Relaxed structures: Fm-3m NaCl(100) on C2/m Al2O3(100)

2 cells of NaCl(100) on 2 of Al2O3(100), with [010] along [001]; the film is strained by +4.6% and +1.1% in the plane and −0.9% along its normal. The learned potential PET-MAD placed the film on the substrate, for up to three pairs of terminations. DFT then relaxed up to 6 Å on each side of the interface, with the rest of the substrate held and the rest of the film rigid, and the same atoms of each slab alone.

The interface (32 Al, 14 Cl, 14 Na and 48 O atoms), relaxed in r2SCAN+rVV10:
108
Lattice="0 5.6097 0 -5.8057 0 0 0 0 53.76" pbc="T T F"
O -4.354 1.139 6.702
O -1.451 1.139 6.702
O -4.355 4.311 6.727
O -1.452 4.311 6.727
Al -2.902 5.534 6.961
Al 0 5.534 6.961
Al -4.354 2.719 7.541
Al -1.451 2.719 7.541
O -5.805 2.703 8.556
O -2.902 2.703 8.556
O -5.805 5.559 8.78
O -2.902 5.559 8.78
Al -4.354 5.522 9.746
Al -1.451 5.522 9.746
Al -5.805 2.798 10.437
Al -2.902 2.798 10.437
O -4.354 3.965 10.53
O -1.451 3.965 10.53
O -4.353 1.454 10.636
O -1.451 1.454 10.636
O -2.903 2.636 12.383
O 0 2.636 12.383
O -2.903 0.106 12.512
O 0 0.106 12.512
Al -4.354 1.284 12.553
Al -1.451 1.284 12.553
Al -2.903 4.162 13.321
Al 0 4.162 13.321
O -4.354 4.113 14.303
O -1.451 4.113 14.303
O -4.354 1.406 14.412
O -1.451 1.406 14.412
Al -2.903 1.357 15.394
Al 0 1.357 15.394
Al -4.354 4.235 16.162
Al -1.451 4.235 16.162
O -2.903 5.413 16.204
O 0 5.413 16.204
O -2.903 2.883 16.332
O 0 2.883 16.332
O -4.354 4.061 18.085
O -1.451 4.061 18.085
O -4.354 1.531 18.213
O -1.451 1.531 18.213
Al -2.903 2.709 18.255
Al 0 2.709 18.255
Al -4.354 5.587 19.023
Al -1.451 5.587 19.023
O -2.903 5.538 20.005
O 0 5.538 20.005
O -2.903 2.831 20.114
O 0 2.831 20.114
Al -4.354 2.782 21.096
Al -1.451 2.782 21.096
Al -2.903 0.05 21.864
Al 0 0.05 21.864
O -4.354 1.228 21.906
O -1.451 1.228 21.906
O -4.354 4.308 22.034
O -1.451 4.308 22.034
O -2.897 5.486 23.789
O -0.003 5.486 23.789
O -2.898 2.972 23.902
O -0.003 2.972 23.903
Al -4.353 4.138 23.971
Al -1.45 4.143 23.976
Al -2.885 1.416 24.685
Al -0.014 1.416 24.686
O -4.353 1.379 25.626
O -1.45 1.381 25.683
O -4.353 4.238 25.847
O -1.45 4.238 25.862
Al -5.797 4.22 26.86
Al -2.908 4.22 26.86
Al -4.353 1.405 27.416
Al -1.45 1.407 27.548
O -5.792 0.179 27.713
O -2.914 0.179 27.713
O -5.791 2.639 27.688
O -2.915 2.639 27.688
Cl -1.449 1.429 30.383
Na -1.447 4.235 30.404
Cl -4.352 4.224 30.576
Na -4.351 1.42 30.653
Na -1.45 1.426 33.242
Cl -1.45 4.231 33.236
Cl -4.354 1.423 33.317
Na -4.352 4.228 33.272
Na -4.355 1.426 36.03
Cl -1.452 1.426 36.03
Cl -4.355 4.231 36.03
Na -1.452 4.231 36.03
Cl -4.355 1.426 38.781
Na -1.452 1.426 38.781
Na -4.355 4.231 38.781
Cl -1.452 4.231 38.781
Na -4.355 1.426 41.531
Cl -1.452 1.426 41.531
Cl -4.355 4.231 41.531
Na -1.452 4.231 41.531
Cl -4.356 1.426 44.272
Na -1.437 1.433 44.303
Na -4.34 4.238 44.303
Cl -1.453 4.231 44.272
Na -4.349 1.428 46.984
Na -1.446 4.233 46.984
Cl -1.448 1.426 47.085
Cl -4.351 4.231 47.085

The strained slab of Fm-3m NaCl(100) alone (14 Cl and 14 Na atoms), relaxed in r2SCAN+rVV10:
28
Lattice="0 5.6097 0 -5.8057 0 0 0 0 30.24" pbc="T T F"
Cl -1.451 1.427 6.828
Cl -4.356 4.232 6.814
Na -4.357 1.432 6.928
Na -1.442 4.228 6.921
Cl -4.359 1.424 9.631
Na -1.453 1.424 9.6
Na -4.351 4.223 9.592
Cl -1.456 4.229 9.632
Na -4.362 1.428 12.372
Cl -1.459 1.428 12.372
Cl -4.362 4.232 12.372
Na -1.459 4.232 12.372
Cl -4.362 1.428 15.122
Na -1.459 1.428 15.122
Na -4.362 4.232 15.122
Cl -1.459 4.232 15.122
Na -4.362 1.428 17.872
Cl -1.459 1.428 17.872
Cl -4.362 4.232 17.872
Na -1.459 4.232 17.872
Cl -4.362 1.428 20.613
Na -1.444 1.435 20.644
Na -4.347 4.239 20.644
Cl -1.459 4.233 20.613
Na -4.356 1.43 23.325
Na -1.453 4.234 23.325
Cl -1.454 1.427 23.426
Cl -4.357 4.232 23.426
